Relaxed structures: amorphous Hf57Al23Zr13La7 oxynitride with 12% N

A learned potential made each cell by melting and quenching, and DFT then relaxed it at 0 K.

A cell of the glass, with its volume free (Al8Hf21La2N8O55Zr5), relaxed in r2SCAN+rVV10:
99
Lattice="10.7668 0 0 0 10.7668 0 0 0 10.7668" pbc="T T T"
Al 10.546 9.795 0.209
La 2.444 5.152 0.4
O 8.608 6.044 0.393
Hf 10.04 4.426 0.496
O 1.568 9.848 0.48
Zr 6.206 10.191 0.703
O 2.77 1.548 0.979
O 0.828 3.186 0.96
O 7.459 8.523 1.116
Hf 4.624 2.282 1.224
O 0.295 5.883 1.534
O 7.921 0.238 1.587
O 6.42 3.44 1.576
Al 4.588 7.309 1.619
Hf 7.217 5.364 1.748
Hf 1.329 8.008 1.807
O 10.274 8.973 1.771
O 5.042 8.95 1.957
O 5.343 0.645 2.121
O 3.025 6.756 2.208
N 3.7 3.72 2.444
O 8.892 4.232 2.365
O 5.653 6.309 2.666
Hf 8.598 9.455 2.697
Zr 2.076 2.614 2.878
La 7.897 2.12 3.084
O 8.248 6.677 3.15
O 2.58 9.005 3.18
Hf 10.158 5.72 3.446
Hf 4.311 10.044 3.507
O 3.17 0.964 3.561
O 0.651 4.083 3.701
O 0.747 7.218 3.676
O 9.038 0.21 3.902
Al 2.457 7.488 4.159
O 7.497 8.989 4.275
Zr 4.363 4.482 4.46
Hf 6.68 7.109 4.505
O 5.738 0.447 4.597
O 4.998 8.294 4.737
O 3.079 5.986 4.824
N 2.75 3.062 4.932
O 6.447 5.133 5.06
O 5.514 2.875 5.213
O 9.776 5.687 5.333
Hf 4.027 1.532 5.422
Al 1.193 3.898 5.378
Zr 7.506 10.756 5.481
N 8.185 2.004 5.645
O 3.63 10.285 5.671
O 2.401 8.102 5.804
O 0.081 2.803 6.135
O 0.627 0.18 6.246
O 7.502 7.29 6.375
Al 9.977 1.236 6.483
Hf 7.064 3.439 6.53
Al 4.758 8.919 6.468
O 3.958 4.601 6.616
Al 8.861 6.179 6.683
O 1.26 4.972 6.849
Hf 2.842 6.403 6.92
Hf 1.996 9.797 6.96
N 6.324 9.807 7.025
O 8.948 10.424 7.016
O 4.711 7.26 7.311
O 8.659 4.548 7.408
O 4.266 1.701 7.529
O 9.565 7.387 7.727
Hf 10.637 3.796 7.94
Hf 8.012 8.842 7.863
O 3.948 9.619 7.979
O 9.796 1.934 8.193
O 6.909 2.136 8.223
Hf 3.597 3.547 8.247
N 1.821 8.002 8.166
O 5.895 4.511 8.279
Hf 5.474 0.28 8.525
O 1.747 2.874 8.864
O 3.377 5.519 8.917
O 1.889 10.713 8.9
Hf 5.369 6.4 9.058
Zr 0.306 7.114 9.166
O 7.09 7.553 9.236
O 7.387 10.28 9.446
N 0.15 5.074 9.544
Hf 8.575 1.248 9.626
Hf 2.865 8.964 9.793
Hf 6.493 3.471 9.929
O 9.639 8.574 9.989
O 4.376 3.263 10.162
O 4.595 10.259 10.216
Hf 1.402 1.345 10.282
O 8.505 3.184 10.385
O 6.217 1.474 10.51
N 10.231 0.743 10.631
O 4.421 7.43 10.585
Al 8.219 7.641 10.601
O 6.164 5.388 10.716
N 1.679 7.41 10.679

A cell of the glass, with its volume free (Al8Hf20La3N7O56Zr5), relaxed in r2SCAN+rVV10:
99
Lattice="10.6223 0 0 0 10.6223 0 0 0 10.6223" pbc="T T T"
O 4.706 5.917 0.035
O 9.723 4.753 0.583
O 1.091 9.988 0.627
O 0.427 2.025 0.683
Hf 5.309 9.651 0.736
O 7.651 6.341 0.828
O 3.484 8.816 0.797
O 4.94 3.393 1.112
O 5.882 0.965 1.174
O 2.408 5.971 1.183
O 2.837 1.413 1.274
Hf 8.235 8.244 1.348
O 8.13 10.278 1.318
O 7.833 2.809 1.361
La 0.917 4.225 1.801
Zr 1.718 8.07 1.762
Zr 8.019 4.788 1.986
Hf 4.347 5.175 1.97
O 10.252 7.916 2.001
Zr 1.07 0.64 2.179
Hf 4.384 1.922 2.488
O 6.186 8.504 2.471
Hf 7.822 1.212 2.634
O 4.46 10.481 2.921
O 9.838 0.725 3.038
O 3.309 3.805 3.057
N 6.168 5.013 3.144
O 8.109 7.018 3.165
O 1.939 9.746 3.208
O 9.663 4.89 3.276
O 4.015 6.797 3.252
O 6.139 2.083 3.453
O 1.385 6.891 3.5
O 1.241 2.279 3.711
Al 5.86 9.772 3.67
Hf 6.056 6.936 3.936
Hf 10.005 7.08 3.884
O 7.371 10.421 4.118
O 8.521 2.658 4.213
O 3.69 1.607 4.566
Al 2.808 6.785 4.688
Hf 10.23 1.549 4.846
O 9.99 8.84 4.811
Hf 3.221 10.233 4.834
Al 9.156 4.313 4.93
O 4.912 9.06 4.93
Hf 6.254 3.332 5.004
Hf 2.639 3.275 5.098
O 2.084 5.223 5.35
O 2.392 8.417 5.468
O 9.816 5.897 5.645
N 7.035 7.68 5.601
O 4.389 6.67 5.701
O 10.444 3.368 5.752
O 4.549 4.016 5.814
N 7.581 4.554 5.923
O 1.26 0.403 6.001
Zr 8.113 9.439 6.034
O 9.091 0.629 6.17
O 6.262 1.89 6.441
Hf 0.613 8.917 6.438
Al 4.755 5.427 6.895
Hf 7.998 6.407 6.901
Zr 5.053 8.314 6.933
O 3.926 10.339 6.906
N 2.095 3.016 7.135
Hf 0.757 4.986 7.058
O 0.94 7.045 7.126
N 9.278 8.369 7.305
O 6.495 9.717 7.369
La 8.358 2.551 7.515
Al 1.296 1.393 7.596
N 6.022 6.47 7.775
Hf 5.391 0.758 7.912
O 9.678 4.375 8.038
O 3.537 5.117 8.122
O 10.341 1.554 8.333
O 0.854 9.441 8.418
Al 3.276 3.406 8.512
O 3.552 7.91 8.602
O 4.77 2.521 8.867
Hf 10.432 7.543 8.943
O 8.62 6.462 8.964
O 2.232 0.954 9.089
O 7.15 1.238 9.146
O 0.924 5.64 9.078
Al 9.021 4.836 9.612
Hf 2.626 9.509 9.585
O 4.583 10.329 9.596
N 7.251 4.27 9.682
Hf 2.788 6.225 9.732
Hf 6.46 6.329 9.778
La 9.582 0.175 9.982
O 2.475 3.642 10.094
O 1.506 7.77 10.247
O 9.36 8.563 10.305
Hf 6.296 2.65 10.413
Al 1.994 2.016 10.466
O 6.536 8.348 10.47

A cell of the glass, with its volume free (Al9Hf21La3N8O56Zr4), relaxed in r2SCAN+rVV10:
101
Lattice="10.825 0 0 0 10.825 0 0 0 10.825" pbc="T T T"
O 4.952 8.758 0.238
O 10.651 10.662 0.181
O 4.195 6.42 0.307
O 2.053 8.968 0.3
O 7.875 7.512 0.519
Zr 1.884 0.325 0.579
Al 7.831 2.671 0.67
Hf 0.023 3.653 0.673
O 6.07 2.587 0.781
O 10.456 7.668 0.842
O 6.503 5.365 0.866
Al 5.246 10.35 0.968
O 3.356 3.996 1.05
N 3.864 0.737 1.302
N 8.946 3.926 1.285
O 0.702 1.907 1.362
Hf 5.831 7.202 1.377
O 8.387 1.205 1.48
Hf 2.697 5.918 1.863
Al 0.732 8.637 1.917
O 0.82 4.87 1.987
Al 8.939 7.677 2.024
Zr 4.445 2.53 2.053
O 6.232 10.05 2.395
O 1.209 10.31 2.416
Hf 10.088 0.404 2.485
O 9.775 9.158 2.614
Al 7.19 0.668 2.701
Al 8.958 4.696 2.897
O 9.641 6.312 2.906
N 4.497 6.666 2.91
N 1.655 7.428 2.973
O 7.201 7.372 3.051
O 6.11 1.926 3.283
O 8.425 0.246 3.85
O 3.359 2.417 3.798
O 2.5 5.204 3.796
O 7.558 4.704 3.921
O 0.139 1.488 3.981
Hf 0.518 5.946 4.112
Hf 5.983 5.968 4.239
La 2.38 0.361 4.332
O 9.965 4.121 4.28
O 5.092 4.135 4.457
Hf 3.235 7.366 4.559
La 7.26 9.237 4.875
Hf 3.137 3.856 5.208
O 3.281 9.197 5.231
Hf 5.839 2.31 5.275
O 5.343 7.622 5.296
O 5.685 0.282 5.501
O 9.567 6.415 5.508
Hf 0.016 2.754 5.558
O 0.806 10.08 5.575
O 1.229 4.64 5.778
Hf 8.418 4.732 5.821
N 1.379 7.35 5.903
O 3.715 5.822 6.031
O 1.853 2.278 6.181
O 7.435 2.937 6.211
O 6.822 5.864 6.253
O 9.168 9.188 6.315
O 9.724 1.303 6.462
O 4.335 2.74 6.56
Al 10.278 10.512 6.571
Hf 10.301 7.574 6.845
O 3.115 0.239 6.902
Hf 2.104 9.317 7.008
N 9.676 3.785 7.154
Hf 2.11 5.93 7.338
Hf 5.572 7.112 7.376
Hf 5.138 10.493 7.365
N 6.488 8.922 7.455
O 6.641 1.122 7.947
Hf 8.526 2.171 7.948
O 0.154 5.933 7.942
O 0.446 10.211 8.037
Hf 2.933 2.031 8.056
O 3.954 8.772 8.089
O 1.674 7.822 8.542
N 1.941 4.057 8.617
Al 10.819 4.176 8.551
O 3.871 6.243 8.584
O 9.05 0.427 8.837
O 9.512 7.81 8.774
O 6.756 6.36 8.946
O 4.301 0.669 8.97
O 4.402 3.16 9.22
Al 10.738 0.64 9.407
La 7.849 9.342 9.394
O 1.726 1.107 9.5
O 10.374 2.576 9.473
Hf 5.812 1.777 9.684
O 7.627 3.079 9.69
Hf 3.453 4.72 9.928
Zr 0.2 7.071 9.901
Hf 3.349 7.922 9.96
O 10.1 5.145 10.052
Zr 7.869 5.567 10.345
O 6.415 0.088 10.592
O 1.943 6.184 10.619

A cell of the glass, with its volume free (Al8Hf21La2N8O55Zr5), relaxed in r2SCAN+rVV10:
99
Lattice="10.6489 0 0 0 10.6489 0 0 0 10.6489" pbc="T T T"
Hf 4.39 6.182 0.082
O 4.316 8.212 0.076
Hf 7.06 4.595 0.163
O 2.97 0.122 0.306
Hf 10.223 5.672 0.312
Hf 8.209 0.115 0.42
N 9.03 1.985 0.419
Hf 2.18 4.046 0.465
La 4.943 1.861 0.69
O 1.775 6.067 0.802
O 7.158 8.612 0.844
Al 1.486 0.893 0.999
O 4.206 4.308 1.045
Al 3.524 9.331 1.189
Al 8.837 8.09 1.439
O 2.352 2.345 1.542
O 0.242 3.996 1.469
O 8.641 5.183 1.546
O 5.997 5.829 1.666
O 6.961 3.145 1.909
O 9.23 9.789 1.913
Hf 9.107 3.186 2.084
O 10.39 7.062 2.052
O 2.059 8.861 2.075
Hf 5.963 7.757 2.349
O 3.911 6.72 2.369
O 4.779 9.561 2.448
O 1.057 0.586 2.66
Al 4.512 4.984 2.715
Hf 1.846 6.906 2.696
O 7.967 7.484 2.937
O 4.53 2.097 3.031
O 6.929 0.524 3.175
O 2.79 4.492 3.202
O 9.007 1.84 3.552
Zr 2.487 2.147 3.58
Hf 9.384 6.135 3.622
Al 1.616 9.8 3.637
Hf 6.369 2.448 3.908
O 8.951 4.257 4.024
O 5.614 4.415 4.035
Zr 9.001 10.492 3.951
N 0.738 6.146 4.396
N 5.703 7.941 4.423
O 0.052 9.319 4.392
Hf 5.681 10.105 4.399
O 2.306 8.251 4.452
O 2.563 0.361 4.624
O 0.782 3.045 4.561
Hf 1.981 4.628 5.133
O 5.355 1.271 5.335
O 3.717 5.83 5.34
O 9.198 7.274 5.278
Hf 9.518 2.793 5.416
N 7.651 9.788 5.355
O 3.244 2.899 5.509
O 9.686 0.818 5.766
O 7.39 2.757 5.802
Hf 0.489 7.798 5.758
Hf 3.858 7.836 5.801
Hf 5.578 5.23 5.899
Zr 7.291 7.813 5.853
O 4.408 9.74 6.071
O 7.5 5.669 6.226
Hf 3.504 0.943 6.409
O 5.474 7.147 6.936
O 9.88 3.858 7.081
O 1.953 4.812 7.119
N 2.23 7.72 7.095
O 5.297 3.967 7.312
Zr 8.669 10.457 7.277
O 10.584 9.327 7.401
O 2.027 2.047 7.614
Hf 8.879 5.401 7.705
O 6.728 0.141 7.781
Hf 6.507 2.172 7.753
N 10.348 6.68 7.791
O 8.066 8.274 7.767
O 4.556 1.691 7.985
Hf 3.383 3.604 8.006
O 8.638 1.766 8.131
Al 1.587 9.101 8.135
O 2.72 10.376 8.162
Hf 1.654 6.281 8.504
Al 9.812 8.231 8.893
Al 2.353 1.153 9.14
La 6.202 8.837 9.217
N 3.291 5.256 9.334
Zr 9.894 2.741 9.379
O 1.014 8.158 9.496
O 8.981 9.889 9.459
O 0.735 4.415 9.631
N 8.795 4.636 9.63
O 6.376 3.063 9.65
O 3.118 2.651 9.828
O 6.135 6.095 9.783
O 0.808 1.292 10.055
O 9.262 7.422 10.445
O 6.322 0.237 10.512

A cell of the glass, with its volume free (Al8Hf20La3N7O56Zr5), relaxed in r2SCAN+rVV10:
99
Lattice="10.8029 0 0 0 10.8029 0 0 0 10.8029" pbc="T T T"
Hf 1.284 6.051 0.097
La 4.571 1.118 0.222
O 10.679 4.297 0.242
O 5.339 6.308 0.186
Hf 4.409 4.555 0.525
Zr 1.388 2.872 0.566
O 0.483 0.959 0.903
Al 3.757 8.366 0.943
O 7.658 7.223 1.038
N 2.426 4.545 1.16
O 8.256 4.18 1.313
O 2.428 7.284 1.265
O 8.433 1.095 1.419
Zr 9.367 8.195 1.435
O 3.29 10.035 1.397
N 10.698 6.577 1.528
O 5.465 3.273 1.614
O 2.721 1.859 1.747
O 5.77 0.004 1.776
O 0.711 9.157 2.097
Hf 1.662 0.098 2.341
Hf 9.912 4.772 2.321
O 4.67 8.288 2.459
O 0.37 3.102 2.579
Hf 7.371 0.45 2.938
O 8.347 9.423 2.887
Al 4.558 10.013 2.851
Hf 6.876 3.953 2.955
Hf 1.202 7.433 3.042
O 5.428 5.355 3.349
La 6.593 7.552 3.437
O 8.416 5.86 3.469
La 2.534 3.984 3.594
O 3.245 0.055 3.86
O 6.453 2.077 3.851
O 8.864 3.379 3.859
O 0.379 5.645 3.913
O 10.284 8.017 3.934
N 0.534 0.242 4.142
O 5.779 10.261 4.194
Hf 10.433 2.137 4.302
Hf 9.526 9.792 4.694
N 8.644 0.81 4.767
O 1.972 8.315 4.905
O 4.16 3.028 4.987
Zr 4.755 1.109 5.064
O 6.786 4.214 5.129
O 3.154 5.869 5.059
Hf 9.527 6.492 5.079
O 1.085 3.251 5.198
O 8.262 8.251 5.384
Hf 5.051 5.133 5.477
Hf 7.752 2.593 5.688
O 5.94 6.895 5.745
Hf 1.757 10.247 5.686
O 9.819 2.544 6.33
O 3.631 10.741 6.439
O 6.168 1.368 6.528
Hf 2.169 6.906 6.517
O 10.528 9.901 6.49
O 0.169 6.524 6.601
O 8.434 5.981 6.732
O 1.307 1.305 6.997
Hf 7.215 7.69 7.13
Hf 0.783 3.415 7.212
O 2.178 4.839 7.374
O 4.863 4.434 7.451
O 1.864 8.948 7.458
Zr 9.786 0.829 7.564
O 7.73 3.13 7.648
O 5.833 9.403 7.586
O 3.827 7.32 7.692
Al 6.568 0.182 7.819
O 8.225 10.562 7.886
O 9.074 7.951 8.03
Al 9.731 6.174 8.091
Zr 3.808 9.417 8.095
O 10.238 4.432 8.308
Al 3.409 4.411 8.55
Hf 6.001 3.144 8.601
Al 1.707 0.978 8.708
O 6.353 6.939 8.835
Hf 10.65 8.833 8.758
N 0.186 0.066 9.044
O 3.155 0.191 9.225
O 6.068 1.167 9.173
O 1.501 2.696 9.183
O 0.566 6.973 9.216
Al 4.619 6.926 9.35
O 9.262 1.98 9.468
O 8.747 5.934 9.65
O 3.242 5.773 9.688
N 4.17 3.25 9.774
Hf 8.905 3.94 9.935
O 6.833 4.316 9.968
O 4.158 8.526 10.028
Al 7.115 6.294 10.379
N 9.62 9.197 10.559
Hf 9.64 0.429 10.748

A cell of the glass, with its volume free (Al9Hf20La2N7O54Zr4), relaxed in r2SCAN+rVV10:
96
Lattice="10.5269 0 0 0 10.5269 0 0 0 10.5269" pbc="T T T"
O 1.24 6.626 0.335
O 4.118 5.098 0.369
Zr 7.541 1.998 0.649
Hf 4.686 8.634 0.68
Hf 2.154 4.806 0.892
Hf 4.21 1.421 1.028
O 6.227 7.033 1.025
O 0.561 9.09 1.004
O 10.33 1.139 1.092
O 8.273 8.754 1.198
N 7.929 3.956 1.282
Hf 5.882 4.668 1.444
O 5.748 2.613 1.564
O 0.188 4.035 1.608
O 2.293 0.808 1.791
Al 1.435 7.582 1.801
O 3.085 8.267 1.767
O 5.173 10.206 2.04
O 2.656 3.253 2.128
O 7.81 0.693 2.242
Hf 9.577 10.103 2.157
O 2.171 5.959 2.54
Hf 0.836 2.288 2.555
N 9.387 6.508 2.719
Hf 7.585 7.509 2.674
Hf 8.968 4.552 2.902
O 4.71 4.455 3.097
O 6.944 5.546 3.089
O 4.252 1.623 3.439
La 2.954 9.838 3.505
O 0.35 0.441 3.643
Hf 6.096 0.721 3.636
O 1.131 8.055 3.554
O 9.134 8.868 3.75
Al 3.487 3.207 3.783
O 9.859 2.967 3.892
Al 2.194 6.676 4.119
O 6.627 2.704 4.226
Al 10.124 7.276 4.223
O 6.611 8.542 4.179
O 1.799 2.607 4.469
Hf 6.011 4.611 4.678
O 3.63 7.447 4.704
O 7.712 0.561 4.933
O 0.766 5.972 4.899
O 8.466 4.589 5.072
O 4.836 10.205 5.094
O 4.127 4.062 5.342
Hf 0.816 0.891 5.601
Hf 8.349 9.291 5.621
Zr 8.057 2.455 5.708
Zr 0.169 4.108 5.715
O 6.252 6.345 5.693
O 9.041 7.34 5.736
Hf 5.215 8.112 5.743
O 2.212 9.987 5.653
Al 3.667 0.208 6.518
N 10.004 2.277 6.582
O 9.892 10.2 6.558
O 6.804 3.92 6.774
Al 3.548 4.846 6.772
Hf 8.033 5.898 6.839
O 2.413 1.479 6.909
N 1.851 4.306 6.933
O 6.808 9.001 6.869
O 4.093 6.487 7.306
O 4.89 1.22 7.409
O 7.447 1.447 7.441
O 4.14 9.174 7.388
N 9.766 5.052 7.49
Al 0.938 5.403 8.039
Hf 9.388 1.061 8.249
O 4.201 3.977 8.195
O 1.569 6.99 8.171
Al 3.053 8.014 8.257
Hf 6.163 10.408 8.326
Hf 2.134 2.737 8.42
Hf 5.915 2.806 8.364
N 7.112 6.499 8.637
O 0.737 1.277 9.022
O 8.319 9.982 8.986
Zr 5.152 5.873 9.106
O 1.762 9.149 9.136
O 8.72 2.484 9.531
O 1.211 4.368 9.518
O 9.625 7.353 9.483
Al 0.755 7.777 9.612
O 3.956 7.465 9.685
O 6.018 9.037 9.722
O 6.286 4.217 9.802
Hf 7.843 8.144 9.807
N 6.024 1.358 9.863
La 9.206 4.775 9.99
O 2.97 2.209 10.131
O 3.664 10.261 10.434
Hf 1.612 0.136 10.495
